Relaxed structures from a DFT study of a free-standing (0001) film of 3 cation layers cut from wurtzite (P63mc) AlN; 2×2 cell, with 3 × (F⁻ added on the positive face and H⁺ added on the negative face) per 33 Å² cell

They can include metastable forms, forms that only their symmetry keeps from distorting, and reference structures, such as a clean host or a free molecule. Many lattices were held, and may come from another functional. Learned potentials proposed many of the starting structures, and made any amorphous part.

A film (12 Al, 3 F, 3 H and 12 N atoms), relaxed in r2SCAN+rVV10:
30
Lattice="6.2034 0 0 3.1017 5.3723 0 0 0 22.3" pbc="T T F"
H 4.627 0.848 6.977
H 3.087 3.596 6.978
H 6.237 3.637 6.977
N 4.65 0.89 7.999
N 3.109 3.584 8
N 6.213 3.596 7.999
N 1.553 0.901 8.062
Al 3.056 1.768 8.579
Al 6.247 1.772 8.551
Al 4.655 4.538 8.579
Al 7.769 4.475 8.628
N 6.154 1.826 10.427
N 3.124 1.809 10.467
N 4.654 4.458 10.467
N 7.783 4.467 10.49
Al 1.521 0.919 10.949
Al 4.653 0.901 11.102
Al 6.205 3.588 11.102
Al 3.138 3.567 11.159
N 1.461 0.954 12.793
N 4.642 0.866 12.979
N 6.23 3.616 12.979
N 3.191 3.537 13.102
Al 3.04 1.648 13.532
Al 6.171 1.817 13.528
Al 4.751 4.612 13.532
Al 7.793 4.462 13.687
F 2.629 0.28 14.795
F 6.256 1.768 15.187
F 8.036 4.325 15.323

A film (12 Al, 3 F, 3 H and 12 N atoms), relaxed in r2SCAN+rVV10:
30
Lattice="6.2034 0 0 3.1017 5.3723 0 0 0 22.3" pbc="T T F"
H 4.661 0.938 6.988
H 3.072 3.605 6.988
H 6.237 3.637 7.001
N 1.569 0.966 8.03
N 4.668 0.951 8.011
N 3.109 3.631 8.01
N 6.211 3.64 8.024
Al 3.067 1.808 8.597
Al 6.271 1.81 8.584
Al 7.769 4.537 8.618
Al 4.65 4.61 8.558
N 4.624 4.529 10.438
N 3.152 1.83 10.495
N 6.197 1.845 10.476
N 7.763 4.527 10.475
Al 6.168 3.646 11.024
Al 1.568 0.953 11.061
Al 3.115 3.613 11.107
Al 4.687 0.938 11.165
N 6.115 3.692 12.852
N 1.585 0.978 12.956
N 3.095 3.596 12.983
N 4.757 0.89 13.107
Al 6.317 1.96 13.548
Al 4.608 4.565 13.543
Al 7.708 4.379 13.564
Al 3.148 1.814 13.676
F 7.305 2.991 14.817
F 4.601 4.577 15.206
F 3.395 1.657 15.312

A film (12 Al, 3 F, 3 H and 12 N atoms), relaxed in r2SCAN+rVV10:
30
Lattice="6.2034 0 0 3.1017 5.3723 0 0 0 22.3" pbc="T T F"
H 4.615 0.902 7.007
H 3.072 3.575 7.007
H 6.201 3.6 6.996
N 4.634 0.909 8.03
N 3.088 3.588 8.03
N 6.188 3.592 8.018
N 1.54 0.909 8.054
Al 3.03 1.769 8.612
Al 6.245 1.77 8.589
Al 7.738 4.487 8.623
Al 4.638 4.553 8.589
N 3.098 1.809 10.513
N 6.17 1.809 10.475
N 4.634 4.469 10.475
N 7.738 4.487 10.477
Al 1.517 0.896 11.06
Al 4.652 0.905 11.113
Al 3.093 3.605 11.113
Al 6.177 3.586 11.128
N 1.522 0.899 12.962
N 4.637 0.9 12.999
N 3.08 3.595 12.999
N 6.187 3.592 12.977
Al 3.073 1.794 13.337
Al 6.19 1.816 13.647
Al 4.65 4.483 13.647
Al 7.718 4.476 13.667
F 6.229 1.81 15.285
F 4.662 4.523 15.285
F 7.751 4.496 15.304
